Relaxed structures from a DFT study of an O vacancy in amorphous In-Ga-Zn oxide (In:Ga:Zn = 2:1:2)

They can include metastable forms and reference structures, such as a clean host or a free molecule. Learned potentials proposed many of the starting structures, and made any amorphous part.

A periodic cell (Ga14In28O90Zn28, charge +2), relaxed in HSE06:
160
Lattice="12.817 0 0 0 12.817 0 0 0 12.817" pbc="T T T"
Zn 6.299 0.974 0.028
Ga 3.223 7.531 0.038
Zn 8.281 8.041 0.002
Ga 0.752 0.054 0.099
In 3.584 1.928 0.073
O 2.162 6.019 0.065
O 2.273 9.043 0.129
O 5.807 9.022 0.341
O 8.754 9.767 0.638
Zn 10.735 11.133 0.65
O 6.963 11.986 0.648
O 2.382 3.463 0.835
O 7.561 6.358 0.809
O 11.924 9.58 0.848
O 11.986 12.627 0.912
O 2.218 0.643 1.063
Zn 10.932 7.913 1.101
O 12.261 2.929 1.15
O 4.11 11.229 1.221
O 9.152 1.521 1.325
Zn 11.025 4.5 1.304
Ga 5.808 10.585 1.321
O 5.264 2.007 1.355
O 12.019 6.225 1.368
Zn 5.858 7.347 1.452
Zn 11.164 1.353 1.599
Zn 3.011 5.216 1.75
O 3.921 7.17 1.745
Ga 1.071 3.101 2.028
Zn 8.265 12.588 1.966
Ga 2.916 12.177 2.204
Zn 0.19 9.752 2.426
O 9.725 11.347 2.497
O 9.712 8.052 2.595
Ga 8.805 9.694 2.643
O 1.327 11.328 2.587
In 8.146 5.738 2.72
O 6.965 10.196 2.698
Ga 5.516 3.105 2.752
O 9.882 4.306 2.892
O 4.449 4.598 2.872
O 1.31 4.808 2.984
O 7.208 3.816 3.1
O 1.154 8.269 3.136
In 0.205 6.517 3.171
In 8.829 2.394 3.291
Zn 3.089 8.302 3.287
O 6.422 7.085 3.368
O 10.713 1.308 3.528
O 7.688 0.582 3.596
O 1.326 2.172 3.61
O 4.26 9.695 3.934
O 3.217 12.688 3.928
O 12.075 10.462 4.155
In 10.688 12.12 4.19
In 6.268 9.173 4.326
Ga 0.87 11.684 4.307
In 4.915 5.912 4.38
Zn 12.349 1.838 4.468
O 5.296 2.396 4.468
Zn 10.11 7.759 4.492
O 8.913 6.158 4.643
O 8.616 9.365 4.635
O 11.725 6.255 4.742
In 3.355 1.766 4.806
Zn 1.159 3.985 4.77
O 3.291 7.019 4.866
In 10.322 4.588 4.98
O 12.558 0.057 5.127
Ga 7.394 12.457 5.125
Zn 6.811 3.418 5.278
O 8.789 3.039 5.375
O 12.162 3.506 5.386
In 3.78 11.159 5.363
O 6.128 11.138 5.529
O 1.675 10.743 5.634
O 2.708 3.508 5.711
O 9.194 12.098 5.693
Zn 7.564 6.765 5.77
O 6.172 5.186 5.892
In 12.704 9.608 6.033
O 6.147 8.069 6.08
O 10.875 8.375 6.217
O 3.763 0.336 6.433
O 7.161 0.984 6.427
In 9.543 10.07 6.421
O 0.837 7.9 6.64
In 2.926 7.805 6.743
In 12.069 6.538 6.865
In 9.089 1.566 7.001
O 11.102 1.679 7.097
O 3.847 9.768 7.079
O 11.428 10.941 7.113
Zn 12.162 0.014 7.162
O 10.6 4.864 7.152
Ga 11.887 3.378 7.368
O 0.596 4.734 7.42
In 5.974 9.713 7.404
In 5.471 0.682 7.502
In 2.697 4.279 7.619
O 3.818 6.083 7.711
O 8.023 6.558 7.7
In 5.884 6.19 7.905
O 8.095 9.896 7.906
Zn 2.614 0.931 7.996
O 0.786 0.649 8.211
O 3.715 2.568 8.237
O 5.839 11.606 8.39
O 8.551 2.866 8.512
In 8.868 4.826 8.521
O 2.557 8.142 8.899
O 5.96 8.161 8.888
In 2.87 10.216 8.948
O 12.315 6.632 9.026
Zn 11.5 10.338 9.037
In 8.303 8.1 9.146
Zn 7.75 11.454 9.099
O 8.88 0.171 9.22
O 12.103 3.444 9.247
O 6.285 4.648 9.185
O 0.736 10.183 9.211
O 3.025 12.282 9.332
O 5.887 1.301 9.43
Ga 0.333 4.981 9.434
O 10.293 8.876 9.395
Zn 0.725 8.191 9.477
O 2.206 5.029 9.661
In 5.009 3.186 9.787
Zn 3.375 6.621 9.762
Zn 7.78 1.733 9.853
O 11.619 12.05 9.903
In 0.867 12.394 9.997
O 9.274 6.015 10.126
In 5.017 12.174 10.31
Ga 10.171 0.041 10.573
In 10.935 7.311 10.553
O 4.133 10.239 10.708
O 6.885 10.995 10.812
O 7.636 8.291 11.05
In 5.645 8.773 10.985
In 12.179 2.76 11.257
O 0.015 7.881 11.338
O 0.719 1.218 11.447
O 10.41 1.71 11.366
O 3.854 3.347 11.408
O 0.177 4.675 11.39
O 4.265 7.218 11.352
O 7.509 2.014 11.735
Zn 2.305 4.45 11.682
O 1.291 11.382 11.914
O 4.652 0.415 11.969
Zn 8.83 5.623 12.04
O 9.596 11.833 11.984
Ga 8.018 10.965 12.235
Zn 0.523 9.53 12.291
O 10.055 7.161 12.401
Zn 3.157 10.66 12.393
Ga 9.088 2.4 12.514
Zn 0.283 6.311 12.55
O 9.727 4.086 12.702

A periodic cell (Ga14In28O90Zn28, charge +2), relaxed in r2SCAN:
160
Lattice="12.817 0 0 0 12.817 0 0 0 12.817" pbc="T T T"
Zn 6.314 0.732 -0.001
Ga 3.279 7.473 0.033
Zn 8.323 7.852 0.045
In 3.595 1.802 0.106
O 2.203 5.952 0.056
O 2.319 8.988 0.071
Ga 0.738 12.761 0.129
O 5.869 8.878 0.353
O 7.05 11.772 0.561
O 7.647 6.149 0.744
O 8.837 9.582 0.714
Zn 10.686 10.934 0.651
O 2.4 3.356 0.862
O 11.968 9.44 0.912
O 11.961 12.438 0.898
O 2.217 0.492 1.104
O 12.305 2.767 1.23
Zn 10.964 7.778 1.18
O 4.145 11.075 1.199
O 9.192 1.343 1.334
O 5.324 1.843 1.34
Ga 5.865 10.46 1.32
Zn 11.103 4.377 1.361
O 12.081 6.098 1.409
Zn 5.908 7.216 1.536
Zn 11.198 1.167 1.647
Zn 3.044 5.157 1.722
O 3.973 7.066 1.72
Zn 8.25 12.385 1.96
Ga 1.125 2.987 2.097
Ga 2.956 12.004 2.218
Zn 0.219 9.606 2.511
O 9.748 11.203 2.546
Ga 5.6 3.02 2.673
O 9.741 7.863 2.673
Ga 8.818 9.532 2.689
O 6.988 10.135 2.749
O 1.361 11.204 2.693
O 4.474 4.479 2.791
In 8.22 5.676 2.752
O 9.935 4.187 2.895
O 1.361 4.681 3.043
O 7.279 3.692 3.064
O 1.264 8.118 3.075
In 0.244 6.412 3.244
In 8.862 2.254 3.276
O 6.665 7.078 3.325
Zn 3.192 8.03 3.334
O 7.649 0.462 3.554
O 10.749 1.165 3.563
O 1.411 2.058 3.714
O 3.521 12.568 3.844
O 4.259 9.486 3.987
In 6.278 8.974 4.325
O 12.102 10.283 4.285
In 10.688 11.965 4.26
Ga 0.811 11.481 4.405
Zn 12.356 1.705 4.546
O 5.24 2.505 4.47
Zn 10.12 7.634 4.604
In 3.36 1.651 4.704
O 8.937 6.008 4.74
O 8.658 9.251 4.679
In 4.413 5.024 4.782
O 11.726 6.123 4.782
Zn 1.155 3.914 4.863
O 3.285 6.736 4.894
In 10.341 4.439 5.024
Ga 7.339 12.369 5.104
O 12.562 12.751 5.199
Zn 6.907 3.199 5.344
In 3.832 11.041 5.342
O 8.856 2.865 5.374
O 12.206 3.378 5.431
O 6.126 11.01 5.525
O 2.901 3.652 5.635
Zn 7.4 6.553 5.645
O 1.728 10.69 5.755
O 9.132 12.07 5.751
O 6.147 4.939 5.964
O 6.102 7.921 6.16
O 7.073 1.005 6.333
O 10.915 8.274 6.332
O 3.726 0.303 6.374
In 12.795 9.534 6.378
In 9.543 9.973 6.458
O 0.887 7.68 6.593
In 2.981 7.662 6.735
In 12.039 6.421 6.903
In 9.076 1.364 7.025
O 11.094 1.572 7.132
O 3.865 9.644 7.092
O 11.344 10.924 7.146
O 10.614 4.728 7.209
Zn 12.138 12.748 7.242
In 5.986 9.638 7.412
In 5.419 0.747 7.502
Ga 11.874 3.233 7.482
O 0.617 4.499 7.505
In 2.705 4.148 7.713
O 8.04 6.486 7.671
O 3.862 5.943 7.755
Zn 2.582 0.816 7.874
In 5.928 6.143 7.926
O 8.086 9.835 7.94
O 0.755 0.785 8.197
O 3.807 2.44 8.21
O 5.79 11.601 8.306
O 8.537 2.747 8.503
In 8.803 4.736 8.546
O 0.627 9.867 8.706
O 2.6 8.013 8.927
In 2.784 10.119 8.897
O 6.067 8.092 8.99
O 12.316 6.471 9.06
Zn 11.488 10.24 9.069
Zn 7.691 11.42 9.068
O 8.916 0.069 9.159
O 6.371 4.595 9.235
In 8.323 8.03 9.189
O 2.919 12.208 9.28
O 12.012 3.349 9.381
Zn 0.742 8.007 9.425
O 10.325 8.768 9.402
O 5.924 1.229 9.469
Ga 0.328 4.828 9.515
O 2.219 4.921 9.716
In 5.084 3.128 9.84
Zn 3.404 6.511 9.82
O 11.719 11.983 9.834
Zn 7.832 1.628 9.884
In 0.893 12.592 10.036
O 9.184 5.987 10.173
In 4.977 12.112 10.25
Ga 10.193 12.655 10.54
In 10.957 7.207 10.582
O 4.089 10.168 10.643
O 6.802 11.02 10.761
In 5.666 8.763 11.007
O 7.82 8.667 11.159
O 0.057 7.828 11.318
O 10.396 1.463 11.394
O 3.851 3.228 11.418
O 4.345 7.138 11.36
In 12.03 2.758 11.453
O 0.196 4.614 11.473
O 0.69 1.237 11.567
Zn 2.298 4.327 11.733
O 7.501 1.902 11.761
O 1.279 11.319 11.836
O 9.643 11.465 11.825
O 4.601 0.256 11.981
Zn 8.941 5.423 12.102
Ga 8.049 10.568 12.077
Zn 0.539 9.447 12.337
Zn 3.178 10.63 12.348
Ga 9.108 2.209 12.53
O 10.128 7 12.453
O 9.977 3.852 12.584
Zn 0.321 6.283 12.583

A periodic cell (Ga14In28O90Zn28, charge +2), relaxed in HSE06:
160
Lattice="12.817 0 0 0 12.817 0 0 0 12.817" pbc="T T T"
Zn 6.341 0.776 0.019
Ga 3.261 7.434 0.043
Zn 8.293 7.873 0.038
In 3.622 1.819 0.116
O 2.191 5.918 0.053
O 2.295 8.937 0.118
Ga 0.765 12.758 0.124
O 5.864 8.883 0.371
O 7.043 11.798 0.592
O 8.803 9.597 0.703
Zn 10.721 10.967 0.65
O 7.612 6.173 0.764
O 2.426 3.35 0.901
O 11.963 9.438 0.87
O 11.987 12.47 0.906
O 2.236 0.524 1.095
Zn 10.947 7.785 1.141
O 4.159 11.096 1.218
O 9.199 1.372 1.333
O 12.327 2.78 1.312
Zn 11.088 4.346 1.343
Ga 5.874 10.47 1.326
O 5.33 1.871 1.359
O 12.056 6.092 1.389
Zn 11.208 1.196 1.638
Zn 5.888 7.22 1.556
Zn 3.059 5.131 1.738
O 3.948 7.044 1.737
Zn 8.274 12.415 1.959
Ga 1.149 2.994 2.132
Ga 2.971 12.044 2.212
Zn 0.27 9.613 2.42
O 9.751 11.206 2.523
O 9.732 7.888 2.639
O 1.373 11.219 2.621
Ga 5.583 3.008 2.723
In 8.182 5.656 2.745
Ga 8.813 9.546 2.675
O 6.984 10.134 2.755
O 9.915 4.191 2.902
O 4.471 4.47 2.864
O 7.267 3.684 3.107
O 1.365 4.701 3.059
In 0.219 6.4 3.199
O 1.207 8.131 3.168
In 8.872 2.258 3.287
O 6.648 7.071 3.346
Zn 3.158 8.052 3.346
O 7.701 0.457 3.581
O 10.75 1.175 3.561
O 1.438 2.084 3.758
O 3.4 12.57 3.895
O 4.262 9.495 3.991
O 12.105 10.324 4.163
In 10.693 11.982 4.215
In 6.275 8.985 4.322
Ga 0.854 11.529 4.33
Zn 12.368 1.703 4.528
O 5.271 2.415 4.491
Zn 10.06 7.623 4.554
O 8.916 5.996 4.72
O 8.645 9.245 4.665
In 3.374 1.66 4.771
In 4.376 5.106 4.808
O 11.762 6.103 4.782
Zn 1.162 3.932 4.875
O 3.235 6.787 4.934
In 10.342 4.458 5
Ga 7.402 12.333 5.113
O 12.572 12.738 5.157
Zn 6.906 3.275 5.293
In 3.814 11.029 5.345
O 8.848 2.889 5.386
O 12.2 3.372 5.427
O 6.125 11.029 5.538
O 2.924 3.687 5.636
Zn 7.379 6.561 5.632
O 1.706 10.627 5.652
O 9.193 11.985 5.714
O 6.111 4.971 5.955
In 12.719 9.475 6.046
O 6.111 7.95 6.145
O 10.894 8.247 6.24
O 3.736 0.299 6.419
O 7.158 0.904 6.392
In 9.552 9.949 6.445
O 0.844 7.79 6.719
In 2.947 7.713 6.762
In 12.054 6.435 6.894
In 9.088 1.43 7.056
O 11.104 1.56 7.123
O 3.861 9.662 7.105
O 11.441 10.816 7.104
O 10.62 4.746 7.182
Zn 12.155 12.707 7.214
Ga 11.88 3.25 7.408
O 0.62 4.578 7.442
In 5.995 9.619 7.409
In 5.473 0.595 7.472
In 2.691 4.212 7.697
O 3.852 5.989 7.731
O 8.013 6.474 7.676
In 5.917 6.124 7.946
O 8.105 9.82 7.929
Zn 2.611 0.829 8.004
O 0.784 0.582 8.23
O 3.679 2.494 8.242
O 5.809 11.528 8.354
O 8.542 2.799 8.521
In 8.857 4.766 8.52
O 2.584 8.036 8.927
O 6.054 8.082 8.983
In 2.876 10.115 8.966
Zn 11.526 10.216 9.032
O 12.31 6.497 9.051
Zn 7.719 11.397 9.078
O 8.88 0.103 9.172
O 6.258 4.583 9.25
In 8.316 8.025 9.181
O 0.747 10.067 9.228
O 12.081 3.347 9.281
O 3.014 12.188 9.336
O 5.881 1.229 9.403
O 10.331 8.746 9.363
Ga 0.33 4.865 9.483
Zn 0.74 8.067 9.468
O 2.203 4.966 9.701
In 4.998 3.096 9.8
Zn 3.404 6.534 9.811
O 11.625 11.976 9.8
Zn 7.777 1.657 9.867
In 0.868 12.306 10.014
O 9.188 5.99 10.151
In 5.007 12.106 10.298
Ga 10.158 12.686 10.544
In 10.94 7.216 10.574
O 4.143 10.151 10.714
O 6.844 11.049 10.786
In 5.681 8.727 11.026
O 7.798 8.642 11.129
In 12.137 2.634 11.266
O 0.033 7.763 11.337
O 10.414 1.51 11.375
O 3.828 3.216 11.416
O 0.192 4.53 11.432
O 4.33 7.138 11.37
O 0.702 1.112 11.477
Zn 2.293 4.316 11.717
O 7.528 1.899 11.754
O 1.304 11.279 11.919
O 9.634 11.532 11.871
O 4.655 0.315 11.981
Zn 8.9 5.447 12.095
Ga 8.051 10.63 12.117
Zn 0.54 9.416 12.289
O 10.088 7.023 12.424
Zn 3.176 10.563 12.402
Ga 9.123 2.241 12.525
O 9.884 3.901 12.64
Zn 0.305 6.206 12.565

A periodic cell (Ga14In28O90Zn28, charge +2), relaxed in r2SCAN:
160
Lattice="12.817 0 0 0 12.817 0 0 0 12.817" pbc="T T T"
In 3.524 1.727 0.134
O 2.181 5.919 0.096
Ga 3.208 7.476 0.079
Zn 8.315 7.933 0.088
O 2.3 9.024 0.12
Ga 0.673 12.73 0.085
O 5.896 8.895 0.396
Zn 10.633 10.938 0.632
O 7.005 11.78 0.613
O 8.855 9.667 0.718
O 7.611 6.239 0.821
O 2.375 3.322 0.894
O 11.941 9.471 0.935
O 11.912 12.432 0.893
O 2.136 0.425 1.094
O 12.236 2.764 1.139
Zn 10.973 7.791 1.199
O 5.265 1.832 1.335
O 4.095 11.033 1.28
O 9.14 1.348 1.359
Zn 11.059 4.381 1.378
O 12.043 6.095 1.423
Ga 5.828 10.463 1.37
Zn 5.858 7.209 1.487
Zn 11.141 1.161 1.638
Zn 3.009 5.102 1.774
O 3.934 7.07 1.756
Zn 8.222 12.401 1.995
Ga 1.045 2.953 2.056
Ga 2.896 12.004 2.256
Zn 0.116 9.681 2.579
O 9.738 11.222 2.593
Ga 5.544 2.97 2.711
O 9.735 7.9 2.683
Ga 8.827 9.56 2.707
O 4.47 4.468 2.839
In 8.161 5.645 2.792
O 6.985 10.059 2.756
O 1.342 11.199 2.849
O 9.893 4.183 2.913
O 7.232 3.695 3.043
O 1.277 4.649 3.006
O 1.194 8.169 3.005
In 0.264 6.425 3.239
Zn 3.113 8.189 3.238
In 8.803 2.255 3.32
O 6.423 6.932 3.409
O 7.665 0.439 3.626
O 10.699 1.19 3.553
O 1.295 1.981 3.619
O 3.533 12.617 3.824
O 4.28 9.535 3.969
In 10.611 12.008 4.317
O 5.319 2.312 4.45
In 6.297 8.986 4.377
O 12.094 10.299 4.402
Zn 12.334 1.699 4.483
In 4.884 5.696 4.457
Ga 0.74 11.555 4.52
Zn 10.179 7.652 4.596
In 3.358 1.676 4.727
O 8.957 6.048 4.723
O 3.257 6.877 4.737
O 8.627 9.202 4.707
Zn 1.109 3.861 4.804
O 11.742 6.119 4.777
In 10.333 4.441 5.01
Ga 7.319 12.402 5.206
In 3.903 11.085 5.303
O 12.422 12.788 5.279
O 8.777 2.923 5.415
Zn 6.792 3.238 5.354
O 12.15 3.341 5.443
O 6.139 10.983 5.545
O 2.731 3.439 5.614
O 9.096 12.022 5.803
O 6.25 5.046 5.926
Zn 7.608 6.629 5.851
O 1.715 10.996 5.977
O 6.167 7.931 6.198
O 3.725 0.222 6.346
O 10.898 8.254 6.365
O 7.015 0.983 6.461
O 0.899 7.743 6.497
In 12.752 9.568 6.493
In 9.504 9.955 6.489
In 2.967 7.663 6.664
In 12.122 6.425 6.887
In 8.927 1.541 7.15
O 3.83 9.623 7.081
O 10.655 4.757 7.181
O 11.271 10.9 7.243
O 10.945 1.645 7.267
Zn 2.14 12.598 7.311
Ga 11.923 3.235 7.444
O 3.856 5.931 7.355
Zn 11.873 12.771 7.353
O 0.617 4.543 7.46
In 5.946 9.684 7.458
In 5.257 0.898 7.573
In 2.772 4.148 7.559
O 8.002 6.444 7.819
In 5.851 6.17 7.887
O 4.171 2.684 7.994
O 8.055 9.88 7.984
O 0.692 0.655 8.088
O 5.745 11.673 8.3
O 8.213 2.974 8.569
In 9.09 4.801 8.576
O 0.6 9.722 8.736
O 2.684 7.827 8.983
O 6.04 8.142 9.006
In 2.794 9.927 8.99
Zn 7.644 11.528 9.043
O 12.32 6.449 9.068
O 8.859 0.21 9.172
In 8.276 8.09 9.245
Zn 11.487 10.226 9.165
O 2.821 12.028 9.163
O 12.023 3.359 9.353
Ga 0.397 4.807 9.469
Zn 0.836 7.873 9.51
O 10.291 8.767 9.455
O 5.818 1.265 9.591
O 2.274 4.846 9.632
O 5.392 5.159 9.63
O 11.685 12.025 9.829
In 4.934 3.181 9.86
Zn 3.665 6.29 9.883
Zn 7.71 1.684 9.951
In 0.904 12.621 9.99
O 9.208 5.991 10.243
In 4.919 12.109 10.232
Ga 10.16 12.724 10.535
In 10.972 7.215 10.61
O 4.09 10.157 10.695
O 6.801 11.119 10.757
In 5.631 8.74 11.056
O 7.776 8.717 11.198
O 10.356 1.532 11.402
O 3.659 3.06 11.396
O 0.213 4.612 11.445
O 0.061 7.802 11.366
O 0.661 1.222 11.54
In 12.033 2.768 11.454
O 4.329 7.17 11.483
Zn 2.264 4.301 11.749
O 7.441 1.917 11.83
O 1.244 11.306 11.802
O 9.603 11.527 11.806
O 4.497 0.117 12.035
Ga 8.006 10.635 12.081
Zn 8.916 5.483 12.175
Zn 0.525 9.446 12.374
Zn 3.166 10.68 12.382
O 10.093 7.06 12.477
Ga 9.057 2.237 12.569
O 9.883 3.894 12.642
Zn 0.303 6.244 12.612
Zn 6.235 0.707 12.814

A periodic cell (Ga14In28O90Zn28, charge +2), relaxed in HSE06:
160
Lattice="12.817 0 0 0 12.817 0 0 0 12.817" pbc="T T T"
Zn 6.246 0.727 -0.001
In 3.538 1.728 0.139
O 2.18 5.902 0.091
Ga 3.21 7.449 0.076
Zn 8.308 7.944 0.069
O 2.299 8.991 0.105
Ga 0.684 12.721 0.081
O 5.887 8.904 0.391
Zn 10.645 10.942 0.642
O 7.001 11.792 0.633
O 8.835 9.672 0.716
O 7.615 6.249 0.838
O 2.382 3.307 0.906
O 11.949 9.469 0.94
O 11.929 12.439 0.898
O 2.153 0.416 1.079
O 12.239 2.767 1.151
Zn 10.963 7.792 1.175
O 5.266 1.852 1.34
O 4.095 11.04 1.282
O 9.139 1.364 1.37
Zn 11.047 4.366 1.373
O 12.033 6.089 1.404
Ga 5.829 10.468 1.368
Zn 5.858 7.221 1.485
Zn 11.144 1.165 1.635
Zn 3.011 5.087 1.776
O 3.931 7.064 1.756
Zn 8.223 12.41 2.015
Ga 1.042 2.957 2.058
Ga 2.898 12.009 2.261
Zn 0.132 9.673 2.584
O 9.735 11.217 2.594
Ga 5.537 2.976 2.723
O 9.756 7.926 2.678
Ga 8.823 9.559 2.706
In 8.151 5.636 2.791
O 6.98 10.05 2.755
O 9.881 4.182 2.922
O 4.484 4.485 2.852
O 1.35 11.199 2.853
O 1.272 4.656 3.008
O 1.182 8.144 3.019
O 7.228 3.693 3.075
In 0.238 6.412 3.212
In 8.811 2.251 3.332
Zn 3.105 8.185 3.25
O 6.431 6.948 3.407
O 7.67 0.45 3.648
O 10.691 1.175 3.553
O 1.284 1.991 3.617
O 3.509 12.62 3.841
O 4.277 9.543 3.98
In 10.625 11.996 4.302
In 4.903 5.748 4.426
In 6.292 9.01 4.384
O 12.105 10.299 4.409
Zn 12.325 1.696 4.477
O 5.31 2.322 4.46
Ga 0.748 11.548 4.522
Zn 10.175 7.654 4.588
O 8.949 6.05 4.71
O 8.621 9.184 4.71
In 3.369 1.665 4.756
Zn 1.104 3.844 4.795
O 11.749 6.118 4.773
O 3.284 6.898 4.767
In 10.329 4.457 5.003
Ga 7.346 12.391 5.221
Zn 6.793 3.308 5.301
In 3.906 11.085 5.307
O 12.423 12.78 5.261
O 8.767 2.944 5.415
O 12.129 3.344 5.434
O 6.137 10.99 5.549
O 2.69 3.384 5.647
Zn 7.61 6.657 5.848
O 9.116 11.962 5.76
O 6.231 5.089 5.914
O 1.722 10.991 5.973
O 6.172 7.961 6.194
O 3.744 0.211 6.361
O 10.906 8.253 6.359
O 7.055 0.929 6.51
O 0.9 7.757 6.525
In 12.752 9.571 6.495
In 9.505 9.939 6.482
In 2.965 7.668 6.682
In 12.131 6.429 6.875
O 3.831 9.619 7.094
In 8.921 1.603 7.162
O 10.647 4.77 7.174
O 11.271 10.889 7.237
O 10.933 1.653 7.253
Zn 2.16 12.571 7.334
Zn 11.869 12.774 7.326
Ga 11.911 3.25 7.422
O 0.614 4.553 7.441
O 3.843 5.943 7.387
In 5.945 9.692 7.461
In 5.274 0.893 7.577
In 2.778 4.148 7.554
O 7.986 6.458 7.822
In 5.845 6.178 7.883
O 4.164 2.674 7.99
O 8.056 9.885 7.974
O 0.687 0.593 8.1
O 5.74 11.668 8.318
O 8.232 3.004 8.583
In 9.085 4.83 8.562
O 0.605 9.73 8.742
O 2.678 7.837 8.997
O 6.033 8.147 8.998
In 2.808 9.917 9.002
Zn 7.652 11.54 9.04
O 12.315 6.442 9.058
O 8.868 0.223 9.196
In 8.262 8.11 9.239
Zn 11.48 10.225 9.154
O 2.82 12.001 9.187
O 12.044 3.347 9.324
Ga 0.399 4.804 9.446
Zn 0.821 7.879 9.496
O 10.274 8.762 9.45
O 5.818 1.279 9.581
O 2.271 4.83 9.616
O 5.393 5.136 9.601
In 4.907 3.174 9.85
Zn 3.667 6.282 9.864
O 11.673 12.003 9.869
Zn 7.708 1.691 9.953
In 0.892 12.571 9.991
O 9.217 5.989 10.229
In 4.936 12.102 10.247
In 10.96 7.218 10.592
Ga 10.159 12.73 10.557
O 4.112 10.153 10.702
O 6.825 11.154 10.767
In 5.624 8.718 11.057
O 7.748 8.714 11.182
O 10.373 1.545 11.416
In 12.065 2.733 11.398
O 3.67 3.059 11.406
O 0.215 4.578 11.424
O 0.04 7.783 11.357
O 0.663 1.191 11.519
O 4.331 7.154 11.48
Zn 2.26 4.285 11.744
O 7.46 1.924 11.833
O 1.244 11.29 11.809
O 9.6 11.548 11.836
O 4.522 0.15 12.021
Ga 8.002 10.663 12.1
Zn 8.908 5.492 12.163
Zn 0.522 9.422 12.374
Zn 3.162 10.645 12.389
O 10.079 7.075 12.451
Ga 9.065 2.248 12.577
Zn 0.301 6.216 12.591
O 9.845 3.91 12.665

A periodic cell (Ga14In28O90Zn28), relaxed in r2SCAN:
160
Lattice="12.817 0 0 0 12.817 0 0 0 12.817" pbc="T T T"
Zn 6.179 0.652 0.006
Ga 0.693 0.019 0.119
O 2.143 6.079 0.118
Ga 3.26 7.586 0.063
Zn 8.4 7.909 0.098
O 2.405 9.163 0.104
O 5.855 8.998 0.398
Zn 10.68 10.983 0.64
O 7.039 11.799 0.626
O 2.366 3.446 0.688
O 7.663 6.233 0.793
O 8.868 9.641 0.751
O 11.969 9.491 0.908
O 11.919 12.52 0.889
O 2.179 0.604 1.084
O 12.263 2.828 1.136
Zn 11 7.829 1.228
O 5.175 1.837 1.259
O 9.167 1.375 1.403
Zn 11.053 4.419 1.395
Zn 5.904 7.289 1.398
Ga 5.85 10.529 1.423
O 4.144 11.165 1.388
O 12.056 6.12 1.48
Zn 11.159 1.233 1.674
Zn 3.023 5.241 1.739
O 3.963 7.144 1.768
Ga 1.111 3.028 1.972
Zn 8.279 12.409 2.002
Ga 2.863 12.109 2.244
Ga 5.556 2.994 2.611
Zn 0.129 9.694 2.569
O 9.807 11.228 2.552
O 1.263 11.277 2.63
O 4.47 4.491 2.741
O 9.732 7.857 2.673
Ga 8.877 9.567 2.722
In 8.175 5.675 2.821
O 7.043 10.133 2.774
O 7.258 3.691 2.857
O 9.905 4.216 2.941
O 1.378 4.713 2.971
O 1.231 8.185 2.979
In 0.296 6.45 3.276
O 6.479 7.031 3.282
Zn 3.129 8.289 3.299
In 8.781 2.265 3.367
O 1.338 2.094 3.546
O 7.7 0.417 3.638
O 10.736 1.219 3.588
O 4.301 9.633 3.976
O 3.066 12.558 4.012
In 4.941 5.842 4.245
O 5.324 2.233 4.288
O 12.188 10.334 4.339
In 10.778 11.988 4.251
In 6.325 9.07 4.373
Ga 0.972 11.608 4.42
Zn 12.389 1.754 4.471
Zn 10.156 7.647 4.612
O 8.729 9.22 4.678
In 3.407 1.661 4.771
Zn 1.208 3.857 4.752
O 8.929 6.077 4.802
O 11.758 6.136 4.785
O 3.312 6.924 4.784
In 10.329 4.464 5.034
O 12.619 0.002 5.194
Ga 7.464 12.298 5.203
O 8.757 2.951 5.426
O 12.219 3.402 5.44
Zn 6.669 3.163 5.452
O 6.17 10.989 5.539
In 3.888 11.084 5.463
O 6.261 5.134 5.64
O 9.26 11.908 5.684
O 2.685 3.313 5.763
O 1.767 10.728 5.799
Zn 7.545 6.637 5.99
O 6.232 8.035 6.133
O 10.99 8.266 6.346
O 3.857 0.299 6.432
In 0.071 9.553 6.394
O 0.999 7.681 6.548
In 9.608 9.95 6.493
O 7.259 0.707 6.565
In 3.104 7.558 6.779
In 12.168 6.449 6.895
O 3.875 9.594 7.128
In 8.997 1.59 7.191
O 11.029 1.633 7.183
O 5.883 3.028 7.216
O 10.708 4.785 7.175
O 11.423 10.909 7.191
Zn 12.063 12.773 7.2
Ga 11.959 3.232 7.457
O 3.879 5.753 7.53
In 6.001 9.657 7.48
In 5.465 1.046 7.589
O 0.622 4.524 7.585
In 2.704 4.034 7.718
Zn 2.52 0.656 7.803
In 5.874 5.013 7.799
O 7.788 6.157 7.917
O 8.13 9.86 7.958
O 0.68 0.767 8.168
O 5.785 11.676 8.291
O 3.388 2.281 8.551
O 8.488 2.929 8.74
In 9.23 4.793 8.652
O 0.653 9.713 8.753
O 2.761 7.814 9.005
In 2.801 9.982 8.954
Zn 7.664 11.493 9.034
O 12.327 6.503 9.088
O 6.087 8.269 9.085
Zn 11.524 10.212 9.089
O 8.843 0.19 9.234
In 8.196 8.011 9.244
O 2.813 12.091 9.254
O 11.874 3.443 9.396
O 10.257 8.779 9.379
Ga 0.312 4.844 9.547
Zn 0.912 7.876 9.521
O 5.746 1.272 9.675
O 5.173 4.767 9.744
Zn 3.835 6.285 9.832
O 2.195 4.825 9.876
O 11.674 11.958 9.902
Zn 7.636 1.708 9.976
In 0.852 12.609 10.022
In 4.934 12.097 10.181
In 4.423 2.904 10.3
O 9.239 6.072 10.252
In 10.991 7.331 10.608
Ga 10.143 12.699 10.56
O 4.064 10.176 10.674
O 6.807 11.08 10.778
In 5.659 8.832 11.056
O 7.84 8.705 11.244
O 0.095 7.901 11.365
O 0.635 1.299 11.536
O 10.341 1.496 11.451
In 11.947 2.809 11.489
O 0.039 4.715 11.514
O 4.409 7.182 11.507
Zn 2.082 4.443 11.805
O 7.42 1.86 11.88
O 1.266 11.404 11.861
O 9.608 11.515 11.855
O 4.418 12.786 12.047
Ga 8.024 10.595 12.099
Zn 8.967 5.489 12.173
Zn 0.608 9.537 12.389
Zn 3.264 10.866 12.388
O 10.191 7.042 12.489
Ga 9.032 2.213 12.593
O 9.898 3.872 12.634
Zn 0.248 6.379 12.646
In 3.533 1.807 12.733
